Relaxed crystal structures

BiAlO3 (R3c), relaxed in PBEsol:
{"group": "R3c", "cell": {"a": 5.363, "c": 13.263}, "sites": [["Bi", "6a", 0, 0, 0], ["Al", "6a", 0, 0, 0.2276], ["O", "18b", 0.5508, 0.0106, 0.9669]]}

LaBO3 (P213), relaxed in r2SCAN:
{"group": "P2_13", "cell": {"a": 6.55}, "sites": [["La", "4a", 0.0398, 0.0398, 0.0398], ["B", "4a", 0.4733, 0.4733, 0.4733], ["O", "12b", 0.3157, 0.6073, 0.5112]]}

BiAlO3 (R-3), relaxed in r2SCAN:
{"group": "R-3", "cell": {"a": 4.977, "c": 21.031}, "sites": [["Bi", "6c", 0, 0, 0.0973], ["Al", "6c", 0, 0, 0.3334], ["O", "18f", 0.3647, 0.0001, 0.0494]]}
